Relaxed structures from a DFT study of the reaction OH* + CF3COOH → O2CCF3* + H2O (surface group's replacement) on amorphous SiO2 with 4.1 OH per nm²

They can include metastable forms and reference structures, such as a clean host or a free molecule. Learned potentials proposed many of the starting structures, and made any amorphous part.

A slab (C2F3H13O62Si29), relaxed in r2SCAN+rVV10 with the first 34 atoms held:
109
Lattice="12.0481 0 0 -0.1842 12.0409 0 0 0 27.5" pbc="T T F"
H 6.495 8.504 6
H 1.397 2.37 6.221
H 5.891 4.253 6.189
H 11.44 11.547 6.235
O 0.269 11.591 6.618
O 0.771 2.226 6.933
O 8.161 3.645 7.092
H 10.633 4.226 7.212
Si 6.606 3.958 7.436
Si 6.571 8.685 7.449
Si 0.771 0.764 7.654
O 7.192 10.182 7.743
H 2.94 4.14 7.884
Si 9.444 3.98 8.027
O 5.941 2.668 8.148
O 7.549 7.546 8.092
O 5.076 8.57 8.086
O 2.237 0.405 8.21
O 6.488 5.182 8.481
O 9.145 0.083 8.704
O 11.695 0.874 8.784
O 9.067 5.368 8.81
O 3.884 10.753 8.875
O 9.703 2.679 8.951
Si 7.654 6.183 8.968
Si 7.948 10.878 9
Si 3.326 0.06 9.347
Si 10.2 1.178 9.301
Si 4.285 9.267 9.312
O 8.806 9.659 9.647
O 2.968 8.441 9.835
O 6.863 11.426 10.101
O 5.329 9.28 10.562
O 2.308 11.819 10.685
Si 3.018 4.299 9.33
O 3.015 5.894 9.458
O 4.47 1.165 9.661
Si 5.367 2.514 9.67
O 4.386 3.748 9.988
O 1.809 3.6 10.157
O 7.325 6.419 10.536
Si 2.856 7.02 10.576
O 6.531 2.617 10.809
O 10.354 1.095 10.902
Si 9.202 9.472 11.212
O 1.42 6.774 11.294
O 10.69 9.999 11.488
O 11.729 3.282 11.551
O 4.144 7.028 11.574
Si 1.298 3.314 11.668
O 9.009 7.96 11.711
Si 7.11 11.491 11.705
O 9.043 3.18 11.78
Si 10.453 2.366 11.909
Si 4.969 8.4 11.912
O 7.971 0.861 12.043
Si 7.608 2.434 12.012
Si 7.664 7.081 11.965
Si 2.022 0.281 12.144
O 8.189 10.366 12.103
O 1.94 1.915 12.217
O 0.347 11.782 12.393
O 6.419 8.002 12.487
O 1.692 4.561 12.662
O 5.871 11.325 12.729
Si 1.189 6.117 12.766
Si 11.443 10.558 12.801
O 3.98 9.25 12.858
O 7.949 6.049 13.167
O 0.245 9.3 13.343
O 2.791 11.619 13.25
O 10.733 1.813 13.398
O 11.727 6.142 13.369
O 7.129 2.762 13.521
O 1.981 7.173 13.728
O 10.379 11.205 13.875
Si 3.383 10.279 13.957
Si 10.289 0.67 14.445
F 3.788 2.84 14.387
Si 1.184 8.455 14.371
H 8.009 10.361 14.442
Si 5.962 11.278 14.382
Si 8.252 6.462 14.726
O 9.708 7.209 14.742
O 8.767 0.978 14.838
Si 7.381 1.87 14.882
Si 11.198 6.619 14.857
O 2.283 9.515 14.879
O 7.143 10.259 14.854
O 4.582 10.682 14.942
O 6.246 0.728 14.957
H 7.025 8.324 15.151
F 3.044 4.598 15.417
O 7.111 7.384 15.367
O 0.154 7.781 15.426
O 1.801 1.332 15.452
C 3.159 3.273 15.481
H 0.873 0.98 15.574
C 1.762 2.626 15.633
O 8.387 5.107 15.617
O 11.259 0.774 15.769
O 0.781 3.27 15.933
H 11.84 4.72 15.936
H 9.3 4.965 15.929
O 11.107 5.356 15.868
H 7.558 3.722 16.067
O 7.306 2.782 16.184
H 11.114 1.553 16.319
F 3.898 2.957 16.549

A slab (C2F3H13O62Si29), relaxed in r2SCAN+rVV10 with the first 34 atoms held:
109
Lattice="12.0481 0 0 -0.1842 12.0409 0 0 0 27.5" pbc="T T F"
H 6.495 8.504 6
H 1.397 2.37 6.221
H 5.891 4.253 6.189
H 11.44 11.547 6.235
O 0.269 11.591 6.618
O 0.771 2.226 6.933
O 8.161 3.645 7.092
H 10.633 4.226 7.212
Si 6.606 3.958 7.436
Si 6.571 8.685 7.449
Si 0.771 0.764 7.654
O 7.192 10.182 7.743
H 2.94 4.14 7.884
Si 9.444 3.98 8.027
O 5.941 2.668 8.148
O 7.549 7.546 8.092
O 5.076 8.57 8.086
O 2.237 0.405 8.21
O 6.488 5.182 8.481
O 9.145 0.083 8.704
O 11.695 0.874 8.784
O 9.067 5.368 8.81
O 3.884 10.753 8.875
O 9.703 2.679 8.951
Si 7.654 6.183 8.968
Si 7.948 10.878 9
Si 3.326 0.06 9.347
Si 10.2 1.178 9.301
Si 4.285 9.267 9.312
O 8.806 9.659 9.647
O 2.968 8.441 9.835
O 6.863 11.426 10.101
O 5.329 9.28 10.562
O 2.308 11.819 10.685
Si 3.014 4.296 9.331
O 3.011 5.892 9.461
O 4.471 1.164 9.66
Si 5.364 2.515 9.667
O 4.385 3.748 9.987
O 1.809 3.595 10.159
O 7.317 6.419 10.535
Si 2.85 7.021 10.574
O 6.529 2.62 10.806
O 10.348 1.091 10.902
Si 9.201 9.47 11.213
O 1.408 6.785 11.284
O 10.689 9.987 11.495
O 11.732 3.272 11.552
O 4.134 7.03 11.578
Si 1.299 3.31 11.673
O 9 7.956 11.712
Si 7.111 11.487 11.705
O 9.046 3.181 11.764
Si 10.454 2.358 11.915
Si 4.961 8.403 11.912
O 7.962 0.861 12.049
Si 7.616 2.436 11.997
Si 7.654 7.082 11.963
Si 2.012 0.281 12.143
O 8.184 10.36 12.101
O 1.952 1.915 12.219
O 0.336 11.782 12.371
O 6.408 7.998 12.492
O 1.69 4.571 12.652
O 5.87 11.318 12.729
Si 1.179 6.122 12.752
Si 11.428 10.571 12.808
O 3.972 9.26 12.852
O 7.935 6.04 13.161
O 2.771 11.624 13.267
O 10.71 1.825 13.405
O 11.717 6.139 13.361
O 0.234 9.313 13.36
O 7.142 2.768 13.514
O 1.966 7.174 13.723
O 10.357 11.218 13.861
Si 3.373 10.28 13.959
Si 1.176 8.459 14.372
Si 5.962 11.267 14.379
Si 10.333 0.682 14.487
H 8.027 10.396 14.514
Si 8.244 6.44 14.719
O 9.698 7.182 14.739
Si 7.401 1.845 14.843
Si 11.196 6.617 14.846
O 6.252 0.724 14.95
O 8.78 0.978 14.861
O 2.288 9.501 14.885
O 7.14 10.255 14.865
O 4.578 10.682 14.94
H 7.02 8.293 15.163
O 7.108 7.353 15.38
O 0.151 7.766 15.427
O 8.373 5.069 15.598
O 11.299 0.744 15.769
H 7.56 3.753 15.947
H 9.282 4.884 15.902
O 11.074 5.354 15.862
O 7.282 2.815 16.136
H 11.804 4.806 16.156
H 11.194 1.508 16.354
O 10.255 2.899 17.209
H 7.936 2.521 17.531
C 9.696 2.544 18.23
O 8.425 2.36 18.408
F 11.454 1.32 19.19
C 10.545 2.258 19.489
F 11.197 3.373 19.843
F 9.826 1.84 20.524

A slab (C2F3H13O62Si29), relaxed in r2SCAN+rVV10 with the first 34 atoms held:
109
Lattice="12.0481 0 0 -0.1842 12.0409 0 0 0 27.5" pbc="T T F"
H 6.495 8.504 6
H 1.397 2.37 6.221
H 5.891 4.253 6.189
H 11.44 11.547 6.235
O 0.269 11.591 6.618
O 0.771 2.226 6.933
O 8.161 3.645 7.092
H 10.633 4.226 7.212
Si 6.606 3.958 7.436
Si 6.571 8.685 7.449
Si 0.771 0.764 7.654
O 7.192 10.182 7.743
H 2.94 4.14 7.884
Si 9.444 3.98 8.027
O 5.941 2.668 8.148
O 7.549 7.546 8.092
O 5.076 8.57 8.086
O 2.237 0.405 8.21
O 6.488 5.182 8.481
O 9.145 0.083 8.704
O 11.695 0.874 8.784
O 9.067 5.368 8.81
O 3.884 10.753 8.875
O 9.703 2.679 8.951
Si 7.654 6.183 8.968
Si 7.948 10.878 9
Si 3.326 0.06 9.347
Si 10.2 1.178 9.301
Si 4.285 9.267 9.312
O 8.806 9.659 9.647
O 2.968 8.441 9.835
O 6.863 11.426 10.101
O 5.329 9.28 10.562
O 2.308 11.819 10.685
Si 3.026 4.295 9.326
O 3.05 5.893 9.434
O 4.471 1.162 9.66
Si 5.368 2.511 9.667
O 4.389 3.742 9.992
O 1.816 3.6 10.157
O 7.329 6.416 10.538
Si 2.864 7.011 10.553
O 6.532 2.615 10.801
O 10.356 1.103 10.902
O 1.412 6.744 11.229
Si 9.193 9.478 11.22
O 10.67 10.018 11.521
O 11.741 3.278 11.552
O 4.137 7.025 11.57
O 9.04 3.194 11.749
Si 1.308 3.311 11.669
O 9.008 7.962 11.716
Si 7.106 11.497 11.704
Si 10.449 2.378 11.908
Si 4.971 8.392 11.909
O 7.97 0.866 12.039
Si 7.615 2.44 11.998
Si 7.67 7.075 11.968
Si 2.004 0.275 12.142
O 8.159 10.353 12.104
O 1.959 1.915 12.23
O 0.326 11.793 12.397
O 6.414 7.982 12.491
O 1.718 4.567 12.649
Si 1.19 6.121 12.713
O 5.856 11.345 12.722
Si 11.393 10.602 12.845
O 3.995 9.249 12.863
O 7.968 6.04 13.166
O 2.77 11.606 13.249
O 11.729 6.124 13.313
O 10.686 1.866 13.409
O 0.174 9.34 13.424
O 7.128 2.781 13.502
O 1.96 7.216 13.643
O 10.317 11.269 13.882
Si 3.368 10.265 13.954
Si 1.158 8.452 14.364
Si 5.935 11.307 14.371
Si 10.279 0.742 14.499
F 4.268 3.871 14.503
H 8.014 10.483 14.544
Si 8.282 6.415 14.731
O 8.712 0.978 14.837
Si 11.245 6.531 14.832
O 9.753 7.118 14.781
O 6.155 0.783 14.92
Si 7.351 1.888 14.868
O 2.28 9.489 14.875
O 7.123 10.322 14.877
O 4.556 10.708 14.939
H 7.058 8.284 15.15
H 3.969 1.602 15.398
O 7.156 7.351 15.384
O 0.192 7.687 15.422
O 2.996 1.582 15.48
C 2.439 2.773 15.537
C 3.425 3.965 15.541
F 2.775 5.119 15.474
O 1.245 2.934 15.611
O 8.388 5.047 15.609
O 11.191 0.912 15.811
H 11.927 1.54 15.782
H 11.935 4.571 15.762
O 11.204 5.204 15.772
H 9.295 4.85 15.897
H 7.495 3.714 16.088
O 7.178 2.792 16.169
F 4.143 3.936 16.667

A slab (C2F3H13O62Si29), relaxed in r2SCAN+rVV10 with the first 34 atoms held:
109
Lattice="12.0481 0 0 -0.1842 12.0409 0 0 0 27.5" pbc="T T F"
H 6.495 8.504 6
H 1.397 2.37 6.221
H 5.891 4.253 6.189
H 11.44 11.547 6.236
O 0.269 11.59 6.618
O 0.771 2.226 6.933
O 8.161 3.645 7.092
H 10.634 4.226 7.212
Si 6.606 3.958 7.436
Si 6.571 8.685 7.449
Si 0.771 0.764 7.654
O 7.192 10.182 7.744
H 2.94 4.14 7.884
Si 9.444 3.98 8.027
O 5.941 2.668 8.148
O 7.549 7.546 8.092
O 5.076 8.57 8.086
O 2.237 0.405 8.21
O 6.488 5.182 8.481
O 9.145 0.083 8.704
O 11.695 0.874 8.784
O 9.067 5.368 8.81
O 3.884 10.753 8.875
O 9.703 2.679 8.951
Si 7.654 6.183 8.968
Si 7.948 10.878 9
Si 3.326 0.06 9.346
Si 10.2 1.178 9.301
Si 4.285 9.267 9.312
O 8.806 9.659 9.647
O 2.968 8.441 9.835
O 6.863 11.426 10.101
O 5.329 9.28 10.562
O 2.308 11.819 10.685
Si 3.02 4.301 9.327
O 3.017 5.895 9.461
O 4.471 1.164 9.66
Si 5.366 2.515 9.671
O 4.385 3.747 9.989
O 1.804 3.597 10.138
O 7.32 6.419 10.535
Si 2.853 7.021 10.578
O 6.527 2.617 10.817
O 10.356 1.1 10.902
Si 9.195 9.469 11.215
O 1.415 6.776 11.292
O 11.722 3.299 11.532
O 10.681 9.995 11.497
Si 1.292 3.317 11.648
O 4.138 7.031 11.58
O 9.001 7.957 11.712
Si 7.108 11.493 11.705
O 9.041 3.183 11.779
Si 10.455 2.378 11.899
Si 4.964 8.403 11.914
O 7.978 0.861 12.037
Si 7.609 2.432 12.016
Si 7.654 7.079 11.966
Si 2.011 0.282 12.14
O 8.179 10.361 12.106
O 1.922 1.914 12.196
O 0.337 11.779 12.377
O 6.412 8.003 12.489
O 1.7 4.56 12.641
O 5.867 11.34 12.73
Si 1.188 6.113 12.763
Si 11.439 10.559 12.805
O 3.976 9.261 12.856
O 7.934 6.044 13.166
O 2.769 11.624 13.259
O 10.752 1.832 13.389
O 11.725 6.132 13.364
O 0.239 9.302 13.352
O 7.145 2.749 13.532
O 1.976 7.168 13.727
O 10.383 11.217 13.881
Si 3.371 10.282 13.959
F 3.998 2.641 14.089
Si 10.307 0.696 14.434
Si 1.177 8.446 14.373
H 7.988 10.344 14.411
Si 5.955 11.28 14.383
Si 8.24 6.46 14.725
O 9.696 7.207 14.727
O 8.777 0.942 14.83
Si 11.184 6.607 14.848
O 7.131 10.249 14.844
Si 7.403 1.855 14.891
O 2.279 9.505 14.882
O 4.569 10.694 14.941
O 6.261 0.72 14.976
F 3.765 4.595 14.993
H 7.009 8.323 15.135
C 3.554 3.296 15.167
O 1.784 1.742 15.353
C 2.053 3.021 15.425
O 7.103 7.387 15.366
O 0.143 7.767 15.423
H 0.824 1.561 15.546
O 8.373 5.112 15.623
O 11.299 0.957 15.722
O 1.292 3.917 15.698
H 11.82 4.725 15.91
H 9.293 4.956 15.911
O 11.067 5.34 15.853
H 7.588 3.709 16.072
O 7.36 2.763 16.195
F 4.254 2.884 16.231
H 11.06 0.569 16.568

A slab (C2F3H11O61Si29), relaxed in r2SCAN+rVV10 with the first 34 atoms held:
106
Lattice="12.0481 0 0 -0.1842 12.0409 0 0 0 27.5" pbc="T T F"
H 6.495 8.504 6
H 1.397 2.37 6.221
H 5.891 4.253 6.189
H 11.44 11.547 6.235
O 0.269 11.591 6.618
O 0.771 2.226 6.933
O 8.161 3.645 7.092
H 10.633 4.226 7.212
Si 6.606 3.958 7.436
Si 6.571 8.685 7.449
Si 0.771 0.764 7.654
O 7.192 10.182 7.743
H 2.94 4.14 7.884
Si 9.444 3.98 8.027
O 5.941 2.668 8.148
O 7.549 7.546 8.092
O 5.076 8.57 8.086
O 2.237 0.405 8.21
O 6.488 5.182 8.481
O 9.145 0.083 8.704
O 11.695 0.874 8.784
O 9.067 5.368 8.81
O 3.884 10.753 8.875
O 9.703 2.679 8.951
Si 7.654 6.183 8.968
Si 7.948 10.878 9
Si 3.326 0.06 9.347
Si 10.2 1.178 9.301
Si 4.285 9.267 9.312
O 8.806 9.659 9.647
O 2.968 8.441 9.835
O 6.863 11.426 10.101
O 5.329 9.28 10.562
O 2.308 11.819 10.685
Si 3.023 4.297 9.332
O 3.011 5.892 9.469
O 4.47 1.166 9.66
Si 5.37 2.512 9.672
O 4.396 3.751 9.987
O 1.821 3.586 10.161
O 7.32 6.416 10.536
Si 2.849 7.023 10.581
O 6.531 2.604 10.82
O 10.358 1.097 10.899
Si 9.198 9.463 11.211
O 1.408 6.785 11.293
O 11.736 3.289 11.542
O 10.689 9.982 11.482
O 4.134 7.035 11.583
Si 1.306 3.315 11.674
O 9.003 7.952 11.709
Si 7.113 11.491 11.704
O 9.046 3.183 11.765
Si 10.459 2.377 11.892
Si 4.963 8.406 11.915
O 7.988 0.854 12.049
Si 7.619 2.427 12.016
Si 7.655 7.077 11.967
Si 2.012 0.28 12.143
O 8.184 10.357 12.102
O 1.94 1.913 12.227
O 0.333 11.783 12.376
O 6.413 8.003 12.484
O 1.696 4.572 12.653
O 5.871 11.336 12.725
Si 1.179 6.121 12.764
Si 11.438 10.554 12.791
O 3.979 9.267 12.857
O 7.936 6.047 13.17
O 2.765 11.625 13.268
O 10.736 1.818 13.379
O 11.718 6.132 13.373
O 0.245 9.311 13.351
O 7.167 2.751 13.534
O 1.968 7.173 13.731
O 10.346 11.203 13.841
Si 3.375 10.284 13.966
Si 10.298 0.672 14.405
Si 1.177 8.455 14.379
H 7.992 10.319 14.381
Si 5.967 11.278 14.378
Si 8.236 6.478 14.728
O 9.694 7.223 14.732
O 7.144 10.247 14.834
O 8.814 0.985 14.891
Si 7.414 1.87 14.904
Si 11.181 6.62 14.854
O 2.288 9.504 14.886
O 4.578 10.702 14.94
O 6.287 0.72 14.962
H 7.025 8.355 15.147
O 7.096 7.41 15.352
O 0.137 7.781 15.424
O 8.361 5.131 15.632
O 11.368 0.71 15.692
O 0.047 2.843 15.816
H 11.635 4.587 15.834
O 11.072 5.372 15.881
H 9.273 4.998 15.953
C 0.112 1.68 16.103
H 7.559 3.73 16.081
O 7.318 2.787 16.197
F 1.981 0.26 16.305
C 1.223 1.11 17.017
F 1.992 2.082 17.481
F 0.691 0.444 18.043

A slab (C2F3H11O61Si29), relaxed in r2SCAN+rVV10 with the first 34 atoms held:
106
Lattice="12.0481 0 0 -0.1842 12.0409 0 0 0 27.5" pbc="T T F"
H 6.495 8.504 6
H 1.397 2.37 6.221
H 5.891 4.253 6.189
H 11.44 11.547 6.235
O 0.269 11.591 6.618
O 0.771 2.226 6.933
O 8.161 3.645 7.092
H 10.633 4.226 7.212
Si 6.606 3.958 7.436
Si 6.571 8.685 7.449
Si 0.771 0.764 7.654
O 7.192 10.182 7.743
H 2.94 4.14 7.884
Si 9.444 3.98 8.027
O 5.941 2.668 8.148
O 7.549 7.546 8.092
O 5.076 8.57 8.086
O 2.237 0.405 8.21
O 6.488 5.182 8.481
O 9.145 0.083 8.704
O 11.695 0.874 8.784
O 9.067 5.368 8.81
O 3.884 10.753 8.875
O 9.703 2.679 8.951
Si 7.654 6.183 8.968
Si 7.948 10.878 9
Si 3.326 0.06 9.347
Si 10.2 1.178 9.301
Si 4.285 9.267 9.312
O 8.806 9.659 9.647
O 2.968 8.441 9.835
O 6.863 11.426 10.101
O 5.329 9.28 10.562
O 2.308 11.819 10.685
Si 3.022 4.296 9.332
O 3.009 5.891 9.469
O 4.47 1.166 9.661
Si 5.37 2.513 9.672
O 4.395 3.751 9.987
O 1.821 3.584 10.16
O 7.32 6.417 10.535
Si 2.848 7.023 10.58
O 6.531 2.606 10.819
O 10.357 1.097 10.9
Si 9.199 9.464 11.211
O 1.408 6.787 11.292
O 11.735 3.29 11.542
O 10.69 9.984 11.484
O 4.134 7.034 11.582
Si 1.305 3.315 11.674
O 9.002 7.953 11.709
Si 7.113 11.49 11.705
O 9.045 3.183 11.766
Si 10.458 2.378 11.893
Si 4.962 8.405 11.915
Si 7.617 2.428 12.016
Si 7.655 7.078 11.966
Si 2.012 0.28 12.143
O 7.984 0.855 12.05
O 8.186 10.358 12.101
O 1.939 1.912 12.226
O 0.334 11.781 12.378
O 6.412 8.002 12.486
O 1.698 4.572 12.65
O 5.871 11.329 12.725
Si 1.18 6.121 12.763
Si 11.437 10.555 12.794
O 3.976 9.266 12.855
O 7.938 6.047 13.169
O 2.765 11.625 13.27
O 10.736 1.82 13.379
O 11.719 6.129 13.372
O 0.24 9.31 13.356
O 7.164 2.754 13.533
O 1.968 7.173 13.729
O 10.348 11.205 13.846
Si 3.375 10.282 13.965
Si 10.296 0.676 14.406
Si 1.176 8.454 14.38
H 8.004 10.336 14.419
Si 5.967 11.275 14.378
Si 8.24 6.469 14.728
O 9.698 7.215 14.735
O 7.142 10.246 14.84
O 8.809 0.987 14.886
Si 7.408 1.87 14.902
Si 11.185 6.614 14.855
O 2.286 9.504 14.886
O 4.579 10.695 14.939
O 6.283 0.719 14.958
H 7.021 8.339 15.148
O 7.099 7.397 15.359
O 0.14 7.775 15.425
O 8.369 5.119 15.624
O 11.349 0.721 15.707
O 0.08 2.839 15.795
H 11.647 4.579 15.824
H 9.28 4.988 15.947
O 11.08 5.362 15.878
C 0.098 1.685 16.124
H 7.556 3.723 16.086
O 7.309 2.782 16.198
F 1.879 0.186 16.51
C 1.137 1.121 17.123
F 1.935 2.083 17.561
F 0.52 0.557 18.164

A slab (C2F3H11O61Si29), relaxed in r2SCAN+rVV10 with the first 34 atoms held:
106
Lattice="12.0481 0 0 -0.1842 12.0409 0 0 0 27.5" pbc="T T F"
H 6.495 8.504 6
H 1.397 2.37 6.221
H 5.891 4.253 6.189
H 11.44 11.547 6.235
O 0.269 11.591 6.618
O 0.771 2.226 6.933
O 8.161 3.645 7.092
H 10.633 4.226 7.212
Si 6.606 3.958 7.436
Si 6.571 8.685 7.449
Si 0.771 0.764 7.654
O 7.192 10.182 7.743
H 2.94 4.14 7.884
Si 9.444 3.98 8.027
O 5.941 2.668 8.148
O 7.549 7.546 8.092
O 5.076 8.57 8.086
O 2.237 0.405 8.21
O 6.488 5.182 8.481
O 9.145 0.083 8.704
O 11.695 0.874 8.784
O 9.067 5.368 8.81
O 3.884 10.753 8.875
O 9.703 2.679 8.951
Si 7.654 6.183 8.968
Si 7.948 10.878 9
Si 3.326 0.06 9.347
Si 10.2 1.178 9.301
Si 4.285 9.267 9.312
O 8.806 9.659 9.647
O 2.968 8.441 9.835
O 6.863 11.426 10.101
O 5.329 9.28 10.562
O 2.308 11.819 10.685
Si 3.014 4.294 9.33
O 3.003 5.89 9.457
O 4.471 1.165 9.658
Si 5.364 2.515 9.667
O 4.386 3.75 9.987
O 1.811 3.585 10.159
O 7.321 6.415 10.536
Si 2.851 7.019 10.571
O 6.532 2.623 10.802
O 10.351 1.1 10.903
Si 9.192 9.472 11.218
O 1.409 6.782 11.282
O 10.673 9.994 11.525
O 11.733 3.282 11.556
O 4.139 7.023 11.568
Si 1.305 3.304 11.674
O 8.997 7.958 11.713
Si 7.102 11.492 11.705
O 9.041 3.183 11.784
Si 10.453 2.373 11.906
Si 4.961 8.397 11.911
O 7.965 0.864 12.036
Si 7.604 2.436 12.007
Si 7.654 7.077 11.966
Si 2.013 0.272 12.146
O 8.177 10.365 12.107
O 1.943 1.907 12.227
O 0.333 11.769 12.346
O 6.409 7.994 12.488
O 1.698 4.566 12.65
Si 1.183 6.116 12.749
O 5.86 11.325 12.724
Si 11.44 10.57 12.824
O 3.972 9.24 12.859
O 7.941 6.042 13.167
O 2.787 11.599 13.238
O 10.728 1.827 13.402
O 11.721 6.13 13.358
O 0.224 9.306 13.384
O 7.11 2.765 13.511
O 1.969 7.166 13.72
O 10.386 11.229 13.911
Si 3.37 10.268 13.96
Si 10.243 0.697 14.431
Si 1.18 8.445 14.381
H 7.996 10.379 14.438
Si 5.943 11.277 14.377
Si 8.244 6.449 14.726
O 9.711 7.17 14.746
O 8.716 0.956 14.8
Si 11.204 6.595 14.849
O 6.204 0.732 14.943
Si 7.342 1.868 14.871
O 2.289 9.487 14.89
O 7.133 10.269 14.853
O 4.572 10.667 14.942
H 7.029 8.326 15.142
O 1.09 0.369 15.263
O 7.119 7.388 15.368
O 0.163 7.74 15.437
O 8.357 5.092 15.618
O 11.055 0.998 15.864
O 11.108 5.315 15.854
C 0.32 0.9 16.01
H 9.253 4.929 15.955
H 7.523 3.708 16.069
O 7.272 2.769 16.178
H 11.886 4.856 16.178
F 0.533 2.947 17.17
C 0.772 1.616 17.302
F 2.065 1.45 17.511
F 0.093 1.185 18.362

A slab (C2F3H11O61Si29), relaxed in r2SCAN+rVV10 with the first 34 atoms held:
106
Lattice="12.0481 0 0 -0.1842 12.0409 0 0 0 27.5" pbc="T T F"
H 6.495 8.504 6
H 1.397 2.37 6.221
H 5.891 4.253 6.189
H 11.44 11.547 6.236
O 0.269 11.59 6.618
O 0.771 2.226 6.933
O 8.161 3.645 7.092
H 10.634 4.226 7.212
Si 6.606 3.958 7.436
Si 6.571 8.685 7.449
Si 0.771 0.764 7.654
O 7.192 10.182 7.744
H 2.94 4.14 7.884
Si 9.444 3.98 8.027
O 5.941 2.668 8.148
O 7.549 7.546 8.092
O 5.076 8.57 8.086
O 2.237 0.405 8.21
O 6.488 5.182 8.481
O 9.145 0.083 8.704
O 11.695 0.874 8.784
O 9.067 5.368 8.81
O 3.884 10.753 8.875
O 9.703 2.679 8.951
Si 7.654 6.183 8.968
Si 7.948 10.878 9
Si 3.326 0.06 9.346
Si 10.2 1.178 9.301
Si 4.285 9.267 9.312
O 8.806 9.659 9.647
O 2.968 8.441 9.835
O 6.863 11.426 10.101
O 5.329 9.28 10.562
O 2.308 11.819 10.685
Si 3.022 4.297 9.333
O 3.009 5.891 9.47
O 4.47 1.166 9.661
Si 5.37 2.513 9.673
O 4.395 3.751 9.988
O 1.821 3.586 10.161
O 7.32 6.416 10.535
Si 2.849 7.023 10.582
O 6.53 2.605 10.821
O 10.358 1.097 10.9
Si 9.2 9.463 11.21
O 1.409 6.787 11.296
O 11.736 3.29 11.543
O 10.692 9.982 11.479
O 4.134 7.035 11.583
Si 1.306 3.316 11.675
O 9.004 7.952 11.708
Si 7.114 11.489 11.705
O 9.046 3.182 11.767
Si 10.459 2.377 11.893
Si 4.964 8.405 11.915
O 7.987 0.854 12.05
Si 7.619 2.427 12.017
Si 7.656 7.078 11.966
Si 2.013 0.28 12.142
O 8.186 10.357 12.1
O 1.94 1.913 12.227
O 0.334 11.782 12.378
O 6.413 8.003 12.485
O 1.697 4.572 12.653
O 5.873 11.331 12.726
Si 1.18 6.121 12.766
Si 11.438 10.553 12.789
O 3.978 9.266 12.856
O 7.938 6.047 13.168
O 0.245 9.309 13.349
O 2.767 11.626 13.267
O 10.738 1.818 13.38
O 11.72 6.13 13.377
O 7.169 2.751 13.536
O 1.969 7.174 13.732
O 10.345 11.2 13.838
Si 3.376 10.284 13.965
Si 10.299 0.67 14.404
Si 1.177 8.456 14.379
H 8.004 10.333 14.419
Si 5.968 11.275 14.38
Si 8.24 6.471 14.727
O 9.695 7.221 14.732
O 7.141 10.244 14.841
O 8.815 0.983 14.89
Si 7.415 1.868 14.904
Si 11.183 6.621 14.858
O 2.287 9.507 14.885
O 4.579 10.699 14.94
O 6.288 0.718 14.961
H 7.019 8.339 15.148
O 7.097 7.397 15.358
O 0.138 7.784 15.425
O 8.371 5.121 15.624
O 11.37 0.703 15.69
O 0.027 2.841 15.839
H 11.638 4.591 15.846
O 11.076 5.378 15.889
H 9.282 4.994 15.951
C 0.106 1.676 16.112
H 7.563 3.723 16.085
O 7.318 2.782 16.2
F 1.996 0.283 16.29
C 1.223 1.107 17.017
F 1.976 2.082 17.502
F 0.701 0.411 18.029

A slab (C2F3H11O61Si29), relaxed in r2SCAN+rVV10 with the first 34 atoms held:
106
Lattice="12.0481 0 0 -0.1842 12.0409 0 0 0 27.5" pbc="T T F"
H 6.495 8.504 6
H 1.397 2.37 6.221
H 5.891 4.253 6.189
H 11.44 11.547 6.235
O 0.269 11.591 6.618
O 0.771 2.226 6.933
O 8.161 3.645 7.092
H 10.633 4.226 7.212
Si 6.606 3.958 7.436
Si 6.571 8.685 7.449
Si 0.771 0.764 7.654
O 7.192 10.182 7.743
H 2.94 4.14 7.884
Si 9.444 3.98 8.027
O 5.941 2.668 8.148
O 7.549 7.546 8.092
O 5.076 8.57 8.086
O 2.237 0.405 8.21
O 6.488 5.182 8.481
O 9.145 0.083 8.704
O 11.695 0.874 8.784
O 9.067 5.368 8.81
O 3.884 10.753 8.875
O 9.703 2.679 8.951
Si 7.654 6.183 8.968
Si 7.948 10.878 9
Si 3.326 0.06 9.347
Si 10.2 1.178 9.301
Si 4.285 9.267 9.312
O 8.806 9.659 9.647
O 2.968 8.441 9.835
O 6.863 11.426 10.101
O 5.329 9.28 10.562
O 2.308 11.819 10.685
Si 3.009 4.296 9.331
O 3.004 5.892 9.462
O 4.47 1.165 9.662
Si 5.362 2.518 9.664
O 4.378 3.746 9.987
O 1.801 3.593 10.159
O 7.323 6.417 10.538
Si 2.854 7.021 10.575
O 6.539 2.642 10.784
O 10.357 1.101 10.905
Si 9.215 9.465 11.206
O 1.414 6.786 11.291
O 10.718 9.964 11.461
O 11.735 3.282 11.579
O 4.141 7.029 11.575
Si 1.306 3.312 11.678
O 9.009 7.954 11.706
Si 7.125 11.478 11.713
O 9.048 3.179 11.799
Si 10.458 2.365 11.922
Si 4.963 8.404 11.911
O 7.951 0.872 12.02
Si 7.601 2.444 11.992
Si 7.658 7.089 11.966
Si 2.021 0.281 12.143
O 8.225 10.377 12.088
O 1.949 1.913 12.223
O 0.35 11.767 12.37
O 6.412 8.01 12.485
O 1.712 4.569 12.653
Si 1.198 6.118 12.759
O 3.961 9.261 12.839
Si 11.45 10.542 12.776
O 5.916 11.279 12.773
O 7.939 6.067 13.181
O 2.782 11.634 13.268
O 10.737 1.804 13.416
O 11.74 6.131 13.376
O 0.243 9.291 13.353
O 7.079 2.783 13.486
O 1.991 7.168 13.727
O 10.372 11.193 13.826
Si 3.383 10.283 13.953
Si 10.207 0.636 14.38
Si 1.195 8.451 14.37
Si 5.971 11.293 14.428
O 8.681 0.95 14.731
Si 8.251 6.508 14.729
O 9.731 7.195 14.74
Si 7.331 1.891 14.841
Si 11.217 6.616 14.858
O 2.289 9.513 14.878
O 4.582 10.668 14.937
O 6.179 0.768 14.956
O 7.167 10.345 14.982
H 7.134 8.44 15.153
O 7.151 7.489 15.349
O 0.181 7.762 15.437
H 7.919 10.721 15.458
O 8.336 5.162 15.646
O 11.071 0.791 15.815
O 11.115 5.35 15.882
H 7.556 3.741 16.03
H 9.222 5.005 16.009
O 7.33 2.795 16.148
H 11.902 4.926 16.229
C 10.709 0.005 16.822
O 9.642 11.23 16.803
F 0.824 0.048 17.768
C 11.586 0.276 18.062
F 11.463 1.558 18.436
F 11.047 11.542 19.074
